Relaxed structures from a DFT study of S substituting for Si at the (011) twin boundary in MnP-type NiSi

They can include metastable forms and reference structures, such as a clean host or a free molecule. Learned potentials proposed many of the starting structures, and made any amorphous part.

A periodic cell (Ni48SSi47), relaxed in r2SCAN:
96
Lattice="10.2221 0 0 0 10.034 0 0 0 11.1379" pbc="T T T"
S 0.978 0.837 0.414
Si 6.016 0.836 0.457
Si 0.903 4.184 0.472
Si 6.019 4.183 0.467
Si 0.903 7.523 0.471
Si 6.019 7.524 0.468
Ni 2.509 2.51 1.064
Ni 7.628 2.5 1.055
Ni 2.512 5.854 1.053
Ni 7.629 5.853 1.056
Ni 2.508 9.201 1.063
Ni 7.629 9.206 1.056
Ni 5.073 2.502 1.734
Ni 10.18 2.469 1.718
Ni 5.069 5.852 1.733
Ni 10.175 5.854 1.738
Ni 5.073 9.204 1.735
Ni 10.179 9.234 1.719
Si 3.462 4.178 2.316
Si 8.603 4.165 2.308
Si 3.462 7.53 2.315
Si 8.602 7.542 2.308
Si 3.483 0.838 2.351
Si 8.551 0.836 2.356
Si 1.637 5.853 3.245
Si 6.758 5.852 3.243
Si 1.637 2.502 3.268
Si 6.753 2.514 3.255
Si 1.637 9.205 3.268
Si 6.752 9.192 3.256
Ni 0.034 0.837 3.847
Ni 5.159 0.837 3.849
Ni 0.04 4.178 3.838
Ni 5.15 4.184 3.83
Ni 0.04 7.53 3.838
Ni 5.149 7.524 3.829
Ni 2.603 0.835 4.536
Ni 7.699 0.836 4.531
Ni 2.594 4.18 4.514
Ni 7.711 4.182 4.512
Ni 2.594 7.527 4.513
Ni 7.711 7.523 4.512
Si 4.205 2.514 5.107
Si 9.305 2.51 5.111
Si 4.196 5.853 5.099
Si 9.311 5.853 5.102
Si 4.206 9.192 5.107
Si 9.305 9.197 5.11
Si 0.91 0.837 6.037
Si 6.021 0.837 6.046
Si 0.915 4.183 6.033
Si 6.028 4.179 6.027
Si 0.914 7.525 6.032
Si 6.029 7.527 6.028
Ni 2.519 2.517 6.613
Ni 7.628 2.503 6.631
Ni 2.517 5.855 6.618
Ni 7.625 5.854 6.611
Ni 2.519 9.192 6.612
Ni 7.628 9.204 6.63
Ni 5.076 2.514 7.307
Ni 10.179 2.513 7.303
Ni 5.064 5.853 7.291
Ni 10.186 5.852 7.297
Ni 5.076 9.192 7.307
Ni 10.178 9.193 7.303
Si 3.476 0.837 7.876
Si 8.589 0.837 7.901
Si 3.468 4.187 7.889
Si 8.579 4.185 7.886
Si 3.468 7.521 7.889
Si 8.579 7.522 7.886
Si 1.657 2.521 8.781
Si 6.755 2.517 8.828
Si 1.64 5.854 8.825
Si 6.741 5.853 8.793
Si 1.657 9.186 8.78
Si 6.755 9.189 8.828
Ni 0.027 0.838 9.432
Ni 5.154 0.836 9.406
Ni 0.042 4.175 9.403
Ni 5.147 4.189 9.405
Ni 0.042 7.534 9.403
Ni 5.147 7.519 9.405
Ni 2.587 0.835 10.059
Ni 7.716 0.837 10.095
Ni 2.591 4.171 10.09
Ni 7.694 4.215 10.084
Ni 2.592 7.535 10.089
Ni 7.694 7.491 10.084
Si 9.25 2.552 10.64
Si 9.25 9.156 10.64
Si 4.206 2.517 10.675
Si 4.186 5.853 10.675
Si 9.323 5.854 10.679
Si 4.207 9.19 10.676

A periodic cell (Ni80SSi79), relaxed in r2SCAN with the first 24 atoms held:
160
Lattice="5.111 6.4961 0 -5.111 6.4961 0 0 0 28.746" pbc="T T T"
Ni 1.278 2.086 0
Ni -1.278 2.733 0
Ni -1.278 5.334 0
Ni 3.833 5.334 0
Ni -3.833 5.981 0
Ni 1.278 5.981 0
Ni 1.278 8.582 0
Ni -1.278 9.229 0
Si -0.401 0.762 0.951
Si 0.401 4.01 0.951
Si -0.401 7.258 0.951
Si 0.401 10.507 0.951
Si -2.846 5.54 1.96
Si 2.265 5.54 1.96
Si -2.265 8.788 1.96
Si 2.846 8.788 1.96
Si -0.291 2.292 26.787
Si 0.291 5.54 26.787
Si -0.291 8.788 26.787
Si 0.291 12.036 26.787
Si -2.956 4.011 27.796
Si 2.155 4.01 27.796
Si -2.155 7.258 27.796
Si 2.956 7.258 27.796
Ni -1.216 4.213 2.684
Ni -3.892 7.46 2.683
Ni 1.219 7.46 2.687
Ni -1.217 10.708 2.685
Ni 1.318 3.664 3.069
Ni -1.314 6.911 3.069
Ni 3.797 6.91 3.068
Ni 1.318 10.16 3.069
Si -0.344 2.344 3.837
Si 0.349 5.593 3.841
Si -0.344 8.841 3.842
Si 0.349 12.089 3.839
Si -2.18 3.991 4.787
Si 2.927 3.99 4.787
Si -2.919 7.24 4.784
Si 2.191 7.239 4.787
Ni 1.243 2.692 5.58
Ni -1.236 5.94 5.581
Ni 3.874 5.94 5.582
Ni 1.249 9.191 5.585
Ni -1.313 2.106 5.919
Ni -3.786 5.356 5.921
Ni 1.32 5.354 5.924
Ni -1.312 8.606 5.925
Si 0.366 0.807 6.695
Si -0.357 4.051 6.707
Si 0.371 7.305 6.694
Si -0.355 10.553 6.692
Si -2.184 5.69 7.658
Si 2.926 5.685 7.663
Si -2.919 8.941 7.659
Si 2.208 8.94 7.664
Ni -1.232 7.65 8.43
Ni 3.876 7.631 8.444
Ni 1.252 10.878 8.441
Ni 1.244 4.393 8.46
Ni -1.303 3.81 8.796
Ni -3.787 7.039 8.77
Ni 1.332 7.056 8.774
Ni -1.294 10.289 8.767
Si -0.372 5.789 9.536
Si 0.376 2.483 9.553
Si 0.386 8.997 9.594
Si -0.36 12.243 9.576
Si -2.897 4.148 10.525
Si 2.253 4.147 10.492
Si -2.2 7.401 10.522
Si 2.904 7.413 10.535
Ni -1.219 2.82 11.334
Ni -3.867 6.076 11.305
Ni 1.268 6.067 11.309
Ni -1.234 9.331 11.314
Ni -1.296 5.547 11.647
Ni 1.35 2.266 11.659
Ni 3.768 5.524 11.678
Ni 1.351 8.803 11.719
S 0.324 4.195 12.307
Si -0.284 0.933 12.44
Si -0.293 7.472 12.42
Si 0.301 10.719 12.419
Si -2.934 5.728 13.43
Si 2.204 5.81 13.441
Si -2.156 8.976 13.435
Si 2.97 8.993 13.479
Ni 1.243 3.845 14.301
Ni -1.289 7.014 14.381
Ni 3.851 7.025 14.418
Ni -3.837 7.671 14.359
Ni 1.268 7.676 14.381
Ni 1.263 10.267 14.382
Ni -1.287 10.912 14.359
Ni -1.35 4.409 14.58
Si 0.385 5.756 15.345
Si -0.418 8.988 15.333
Si 0.402 12.236 15.336
Si -0.357 2.49 15.357
Si 2.225 4.169 16.294
Si -2.284 7.442 16.341
Si -2.884 4.205 16.374
Si 2.831 7.454 16.355
Ni 3.86 5.52 17.05
Ni 1.21 2.248 17.127
Ni -1.232 5.526 17.09
Ni 1.196 8.775 17.078
Ni 1.3 6.067 17.449
Ni -1.341 9.327 17.439
Ni -1.326 2.831 17.454
Ni -3.812 6.072 17.468
Si -0.376 0.886 18.229
Si 0.345 4.137 18.224
Si -0.365 7.396 18.227
Si 0.316 10.644 18.227
Si -2.197 5.75 19.183
Si 2.914 5.746 19.165
Si -2.926 8.993 19.196
Si 2.177 8.999 19.173
Ni -1.251 3.8 19.97
Ni -3.882 7.046 19.976
Ni 1.232 7.047 19.965
Ni -1.251 10.295 19.973
Ni 1.31 4.389 20.305
Ni -1.324 7.631 20.318
Ni 3.781 7.63 20.311
Ni 1.303 10.881 20.308
Si 0.351 2.441 21.086
Si -0.369 5.683 21.085
Si 0.355 8.933 21.085
Si -0.375 12.182 21.085
Si -2.2 4.055 22.049
Si 2.184 7.3 22.049
Si 2.91 4.052 22.052
Si -2.927 7.305 22.053
Ni -1.246 2.106 22.826
Ni -3.879 5.356 22.825
Ni 1.232 5.354 22.827
Ni -1.244 8.601 22.83
Ni 1.307 2.692 23.166
Ni -1.32 5.94 23.163
Ni 3.791 5.94 23.164
Ni 1.309 9.188 23.161
Si 0.363 0.743 23.962
Si -0.374 3.99 23.96
Si 0.365 7.239 23.959
Si -0.373 10.487 23.96
Si -2.905 5.592 24.907
Si 2.206 5.592 24.908
Si -2.213 8.841 24.909
Si 2.899 8.84 24.908
Ni 1.237 3.663 25.678
Ni -1.242 6.912 25.677
Ni 3.87 6.911 25.679
Ni 1.238 10.16 25.678
Ni -1.339 4.212 26.063
Ni -3.775 7.459 26.064
Ni 1.336 7.46 26.062
Ni -1.339 10.709 26.062

A periodic cell (Ni80SSi79), relaxed in r2SCAN with the first 24 atoms held:
160
Lattice="5.111 6.4961 0 -5.111 6.4961 0 0 0 28.746" pbc="T T T"
Ni 1.278 2.086 0
Ni -1.278 2.733 0
Ni -1.278 5.334 0
Ni 3.833 5.334 0
Ni -3.833 5.981 0
Ni 1.278 5.981 0
Ni 1.278 8.582 0
Ni -1.278 9.229 0
Si -0.401 0.762 0.951
Si 0.401 4.01 0.951
Si -0.401 7.258 0.951
Si 0.401 10.507 0.951
Si -2.846 5.54 1.96
Si 2.265 5.54 1.96
Si -2.265 8.788 1.96
Si 2.846 8.788 1.96
Si -0.291 2.292 26.787
Si 0.291 5.54 26.787
Si -0.291 8.788 26.787
Si 0.291 12.036 26.787
Si -2.956 4.011 27.796
Si 2.155 4.01 27.796
Si -2.155 7.258 27.796
Si 2.956 7.258 27.796
Ni -1.219 4.212 2.683
Ni -3.894 7.461 2.685
Ni 1.217 7.461 2.681
Ni -1.218 10.708 2.681
Ni 1.315 3.665 3.069
Ni -1.318 6.912 3.066
Ni 3.794 6.912 3.068
Ni 1.315 10.161 3.068
Si -0.347 2.345 3.838
Si 0.343 5.595 3.837
Si -0.348 8.84 3.837
Si 0.345 12.089 3.838
Si -2.187 3.992 4.785
Si 2.924 3.994 4.784
Si -2.926 7.241 4.786
Si 2.184 7.241 4.784
Ni 1.24 2.696 5.583
Ni -1.243 5.944 5.584
Ni 3.867 5.942 5.58
Ni 1.237 9.191 5.578
Ni -1.319 2.108 5.917
Ni -3.794 5.354 5.919
Ni 1.312 5.357 5.915
Ni -1.32 8.606 5.92
Si 0.361 0.807 6.69
Si -0.372 4.055 6.693
Si 0.362 7.308 6.686
Si -0.365 10.554 6.695
Si -2.191 5.686 7.663
Si 2.912 5.691 7.658
Si -2.919 8.929 7.66
Si 2.192 8.945 7.656
Ni 1.229 4.379 8.416
Ni -1.237 7.63 8.438
Ni 3.87 7.646 8.43
Ni 1.239 10.886 8.438
Ni -1.315 3.809 8.782
Ni -3.795 7.048 8.77
Ni 1.309 7.054 8.76
Ni -1.319 10.296 8.77
Si -0.369 12.25 9.547
Si 0.372 2.501 9.578
Si -0.346 5.749 9.593
Si 0.363 9 9.569
Si -2.912 4.146 10.525
Si 2.173 4.147 10.502
Si -2.224 7.409 10.513
Si 2.888 7.391 10.496
Ni -1.254 2.809 11.273
Ni -3.871 6.08 11.303
Ni 1.223 6.083 11.327
Ni -1.254 9.339 11.288
Ni 3.761 5.516 11.586
Ni 1.336 2.296 11.706
Ni -1.34 5.542 11.686
Ni 1.339 8.767 11.668
Si -0.293 0.938 12.405
Si 0.219 4.153 12.4
Si -0.328 7.48 12.375
Si 0.283 10.691 12.39
Si -2.97 5.714 13.418
S 2.314 5.705 13.432
Si -2.132 8.952 13.433
Si 2.963 8.983 13.407
Ni 1.286 3.764 14.333
Ni 1.27 7.596 14.266
Ni -1.256 4.397 14.356
Ni -1.268 6.982 14.35
Ni 3.838 7.03 14.405
Ni -3.824 7.636 14.377
Ni 1.275 10.252 14.352
Ni -1.29 10.854 14.506
Si -0.375 2.485 15.335
Si -0.346 8.915 15.332
Si 0.409 12.213 15.349
Si 0.363 5.713 15.364
Si -2.854 4.164 16.337
Si -2.259 7.413 16.328
Si 2.239 4.163 16.359
Si 2.88 7.445 16.382
Ni 1.223 2.235 17.096
Ni -1.229 5.49 17.1
Ni 3.895 5.492 17.082
Ni 1.229 8.745 17.113
Ni 1.318 6.06 17.439
Ni -1.305 9.292 17.439
Ni -1.308 2.819 17.46
Ni -3.789 6.047 17.459
Si -0.351 0.87 18.233
Si 0.364 4.125 18.228
Si -0.35 7.367 18.227
Si 0.349 10.619 18.235
Si -2.19 5.736 19.19
Si 2.923 5.731 19.175
Si -2.914 8.979 19.181
Si 2.196 8.985 19.197
Ni -1.232 3.79 19.971
Ni -3.87 7.034 19.976
Ni 1.245 7.034 19.976
Ni -1.238 10.281 19.975
Ni 1.323 4.37 20.314
Ni -1.315 7.619 20.314
Ni 3.799 7.617 20.319
Ni 1.318 10.87 20.32
Si 0.365 2.425 21.09
Si -0.356 5.674 21.089
Si 0.363 8.921 21.09
Si -0.362 12.167 21.09
Si -2.188 4.045 22.053
Si 2.921 4.044 22.055
Si -2.916 7.292 22.055
Si 2.194 7.295 22.055
Ni -1.236 2.097 22.831
Ni -3.869 5.346 22.831
Ni 1.241 5.347 22.829
Ni -1.236 8.594 22.831
Ni 1.317 2.684 23.167
Ni -1.311 5.931 23.166
Ni 3.798 5.933 23.166
Ni 1.316 9.181 23.167
Si 0.371 0.735 23.962
Si -0.367 3.983 23.961
Si 0.37 7.232 23.962
Si -0.368 10.48 23.962
Si -2.9 5.59 24.911
Si 2.21 5.59 24.91
Si -2.209 8.839 24.91
Si 2.903 8.839 24.91
Ni 1.24 3.662 25.68
Ni -1.239 6.91 25.679
Ni 3.872 6.91 25.679
Ni 1.241 10.158 25.679
Ni -1.337 4.211 26.062
Ni -3.774 7.459 26.064
Ni 1.338 7.46 26.064
Ni -1.337 10.707 26.064

A slab (Ni80SSi79), relaxed in r2SCAN with the first 24 atoms held:
160
Lattice="5.111 6.4961 0 -5.111 6.4961 0 0 0 40.47" pbc="T T F"
Si -0.293 2.347 19.711
Si 0.298 5.595 19.711
Si -0.293 8.843 19.711
Si 0.298 12.091 19.711
Si -2.95 4.055 20.719
Si 2.161 4.055 20.719
Si -2.156 7.303 20.719
Si 2.955 7.303 20.719
Ni 1.278 2.13 21.662
Ni -1.276 2.772 21.68
Ni -1.273 5.379 21.662
Ni 3.838 5.378 21.662
Ni -3.829 6.02 21.68
Ni 1.282 6.02 21.68
Ni 1.278 8.627 21.662
Ni -1.276 9.268 21.68
Si -0.399 0.802 22.62
Si 0.404 4.05 22.62
Si -0.399 7.298 22.62
Si 0.404 10.546 22.62
Si -2.842 5.568 23.636
Si 2.269 5.568 23.636
Si -2.263 8.816 23.636
Si 2.848 8.816 23.636
Si -2.956 5.697 6.502
Si 2.155 5.697 6.502
Si -2.15 8.946 6.503
Si 2.961 8.946 6.503
Ni 1.283 3.75 7.286
Ni -1.279 6.998 7.285
Ni 3.832 6.998 7.285
Ni 1.283 10.246 7.287
Ni -1.343 4.387 7.514
Ni -3.763 7.635 7.513
Ni 1.348 7.635 7.513
Ni -1.343 10.883 7.514
Si -0.347 2.45 8.211
Si 0.352 5.698 8.211
Si -0.347 8.946 8.211
Si 0.352 12.194 8.211
Si -2.885 4.213 9.261
Si 2.226 4.213 9.261
Si -2.221 7.461 9.261
Si 2.89 7.461 9.261
Ni 1.233 2.279 10.027
Ni -1.228 5.527 10.027
Ni 3.883 5.527 10.027
Ni 1.233 8.775 10.027
Ni -1.305 2.855 10.344
Ni -3.801 6.103 10.345
Ni 1.31 6.103 10.345
Ni -1.305 9.351 10.344
Si -0.355 0.918 11.129
Si 0.36 4.166 11.129
Si -0.355 7.414 11.129
Si 0.36 10.662 11.129
Si -2.197 5.808 12.093
Si 2.914 5.808 12.093
Si -2.909 9.056 12.093
Si 2.202 9.056 12.093
Ni -1.236 3.865 12.882
Ni -3.87 7.113 12.881
Ni 1.241 7.113 12.882
Ni -1.236 10.361 12.882
Ni 1.319 4.449 13.208
Ni -1.314 7.697 13.208
Ni 3.797 7.697 13.209
Ni 1.319 10.945 13.209
Si 0.365 2.505 13.998
Si -0.36 5.753 13.998
Si 0.365 9.001 13.998
Si -0.36 12.249 13.998
Si -2.194 4.114 14.962
Si 2.917 4.114 14.962
Si -2.912 7.362 14.962
Si 2.199 7.362 14.962
Ni -1.236 2.169 15.738
Ni -3.87 5.417 15.738
Ni 1.241 5.417 15.737
Ni -1.236 8.665 15.738
Ni 1.317 2.749 16.085
Ni -1.312 5.998 16.085
Ni 3.799 5.997 16.084
Ni 1.317 9.246 16.084
Si 0.368 0.802 16.876
Si -0.363 4.05 16.876
Si 0.369 7.299 16.876
Si -0.364 10.546 16.876
Si -2.903 5.647 17.825
Si 2.208 5.647 17.825
Si -2.202 8.896 17.825
Si 2.908 8.896 17.825
Ni 1.243 3.716 18.601
Ni -1.238 6.964 18.601
Ni 3.874 6.964 18.6
Ni 1.243 10.212 18.601
Ni -1.333 4.27 18.977
Ni -3.772 7.518 18.977
Ni 1.339 7.518 18.977
Ni -1.333 10.766 18.977
Ni -1.216 4.24 24.358
Ni -3.89 7.486 24.351
Ni 1.22 7.487 24.358
Ni -1.215 10.735 24.361
Ni 1.319 3.691 24.738
Ni -1.31 6.94 24.741
Ni 3.797 6.94 24.748
Ni 1.318 10.188 24.747
Si -0.341 2.372 25.507
Si 0.349 5.617 25.514
Si -0.34 8.868 25.523
Si 0.345 12.117 25.52
Si -2.185 4.017 26.468
Si 2.922 4.021 26.467
Si -2.913 7.265 26.458
Si 2.181 7.267 26.467
Ni 1.242 2.715 27.249
Ni -1.23 5.963 27.256
Ni 3.861 5.966 27.274
Ni 1.243 9.211 27.279
Ni -1.319 2.129 27.584
Ni -3.787 5.386 27.598
Ni 1.313 5.38 27.603
Ni -1.316 8.632 27.605
Si 0.362 0.836 28.353
Si -0.344 4.067 28.38
Si 0.349 7.322 28.404
Si -0.356 10.577 28.376
Si -2.174 5.684 29.335
Si -2.926 8.947 29.342
Si 2.205 8.928 29.35
Si 2.893 5.672 29.353
Ni 3.867 7.606 30.103
Ni 1.258 10.873 30.106
Ni 1.238 4.375 30.194
Ni -1.26 7.636 30.157
Ni -1.314 3.789 30.437
Ni -3.782 7.028 30.401
Ni -1.327 10.291 30.429
Ni 1.326 7.052 30.483
Si 0.332 2.443 31.217
Si -0.362 5.744 31.207
Si 0.341 9.004 31.206
Si -0.33 12.221 31.184
Si -2.884 3.99 32.236
Si 2.165 3.967 32.309
Si -2.238 7.248 32.29
Si 2.926 7.257 32.276
Ni -3.91 5.925 32.929
Ni 1.218 5.92 32.944
Ni -1.214 9.188 32.932
Ni -1.177 2.695 33.009
Ni 3.833 5.276 33.149
Ni 1.253 2.062 33.242
Ni -1.257 5.282 33.201
Ni 1.285 8.556 33.18
Si -0.393 7.261 33.928
Si -0.417 0.71 33.987
Si 0.398 10.495 33.955
S 0.36 4.047 34.117

A slab (Ni80SSi79), relaxed in r2SCAN with the first 24 atoms held:
160
Lattice="5.111 6.4961 0 -5.111 6.4961 0 0 0 40.47" pbc="T T F"
Si -0.293 2.347 19.711
Si 0.298 5.595 19.711
Si -0.293 8.843 19.711
Si 0.298 12.091 19.711
Si -2.95 4.055 20.719
Si 2.161 4.055 20.719
Si -2.156 7.303 20.719
Si 2.955 7.303 20.719
Ni 1.278 2.13 21.662
Ni -1.276 2.772 21.68
Ni -1.273 5.379 21.662
Ni 3.838 5.378 21.662
Ni -3.829 6.02 21.68
Ni 1.282 6.02 21.68
Ni 1.278 8.627 21.662
Ni -1.276 9.268 21.68
Si -0.399 0.802 22.62
Si 0.404 4.05 22.62
Si -0.399 7.298 22.62
Si 0.404 10.546 22.62
Si -2.842 5.568 23.636
Si 2.269 5.568 23.636
Si -2.263 8.816 23.636
Si 2.848 8.816 23.636
S 1.86 4.02 5.014
Si 2.297 5.567 6.516
Si -2.966 5.702 6.504
Si 2.999 8.97 6.489
Si -2.196 9.127 6.481
Ni -1.296 7.067 7.123
Ni 3.842 7 7.266
Ni 1.367 7.587 7.324
Ni 1.305 10.248 7.301
Ni 1.208 3.755 7.385
Ni -1.355 4.396 7.544
Ni -3.743 7.652 7.49
Ni -1.312 10.853 7.748
Si -0.298 8.881 8.135
Si -0.377 2.417 8.238
Si 0.307 5.762 8.169
Si 0.383 12.223 8.237
Si -2.194 7.418 9.201
Si 2.865 7.463 9.23
Si -2.876 4.204 9.288
Si 2.171 4.242 9.332
Ni 1.249 2.256 10.023
Ni 3.885 5.549 10.047
Ni 1.234 8.766 10.04
Ni -1.224 5.517 10.072
Ni -1.295 9.36 10.24
Ni 1.289 6.124 10.322
Ni -1.307 2.843 10.37
Ni -3.784 6.103 10.36
Si -0.35 0.913 11.134
Si 0.366 4.16 11.147
Si -0.383 7.437 11.121
Si 0.349 10.663 11.123
Si -2.191 5.813 12.116
Si 2.907 5.815 12.096
Si -2.876 9.045 12.066
Si 2.199 9.059 12.1
Ni -1.234 3.864 12.885
Ni -3.866 7.117 12.88
Ni 1.232 7.117 12.863
Ni -1.239 10.366 12.879
Ni 1.326 4.438 13.222
Ni -1.314 7.695 13.227
Ni 3.796 7.705 13.214
Ni 1.311 10.945 13.209
Si 0.371 2.499 13.998
Si -0.351 5.749 14.005
Si 0.358 9.003 13.997
Si -0.361 12.256 13.995
Si -2.195 4.114 14.963
Si 2.925 4.114 14.966
Si -2.913 7.36 14.967
Si 2.194 7.359 14.952
Ni -1.238 2.166 15.735
Ni -3.872 5.415 15.739
Ni 1.243 5.412 15.743
Ni -1.235 8.662 15.744
Ni 1.318 2.749 16.084
Ni -1.311 5.995 16.089
Ni 3.798 5.999 16.081
Ni 1.316 9.243 16.08
Si 0.368 0.802 16.875
Si -0.366 4.046 16.876
Si 0.371 7.296 16.877
Si -0.364 10.546 16.878
Si -2.904 5.648 17.826
Si 2.211 5.647 17.827
Si -2.202 8.897 17.828
Si 2.905 8.895 17.823
Ni 1.243 3.716 18.6
Ni -1.237 6.964 18.6
Ni 3.874 6.966 18.599
Ni 1.242 10.212 18.6
Ni -1.333 4.269 18.975
Ni -3.773 7.518 18.977
Ni 1.339 7.518 18.978
Ni -1.333 10.766 18.98
Ni -1.216 4.24 24.361
Ni -3.891 7.487 24.354
Ni 1.222 7.486 24.359
Ni -1.214 10.737 24.357
Ni 1.319 3.69 24.739
Ni -1.311 6.938 24.743
Ni 3.798 6.939 24.745
Ni 1.319 10.188 24.744
Si -0.339 2.371 25.511
Si 0.351 5.617 25.517
Si -0.341 8.868 25.511
Si 0.346 12.115 25.516
Si -2.187 4.014 26.469
Si 2.922 4.017 26.465
Si -2.923 7.26 26.465
Si 2.191 7.264 26.47
Ni 1.244 2.712 27.258
Ni -1.238 5.958 27.255
Ni 3.871 5.955 27.269
Ni 1.239 9.211 27.269
Ni -1.315 2.127 27.587
Ni -3.797 5.379 27.595
Ni 1.322 5.383 27.604
Ni -1.32 8.628 27.587
Si 0.35 0.827 28.379
Si -0.344 4.068 28.38
Si 0.344 7.323 28.369
Si -0.36 10.563 28.397
Si -2.187 5.667 29.334
Si -2.908 8.93 29.337
Si 2.207 8.923 29.342
Si 2.926 5.679 29.355
Ni 1.259 4.371 30.137
Ni -1.252 7.602 30.129
Ni 3.874 7.622 30.148
Ni 1.252 10.856 30.108
Ni -1.309 3.788 30.438
Ni -3.782 7.026 30.424
Ni 1.318 7.032 30.408
Ni -1.345 10.281 30.464
Si 0.386 2.496 31.189
Si -0.32 5.709 31.192
Si 0.324 8.971 31.199
Si -0.326 12.2 31.187
Si -2.904 3.908 32.24
Si 2.882 7.173 32.232
Si -2.204 7.136 32.261
Si 2.076 3.912 32.438
Ni -1.207 2.556 32.787
Ni 1.226 5.914 32.845
Ni -3.921 5.827 32.921
Ni -1.231 9.097 32.938
Ni 1.316 1.908 33.083
Ni -1.287 5.222 33.092
Ni 3.811 5.216 33.134
Ni 1.268 8.493 33.161
Si -0.389 0.717 33.843
Si -0.358 7.102 33.88
Si 0.37 10.42 33.898
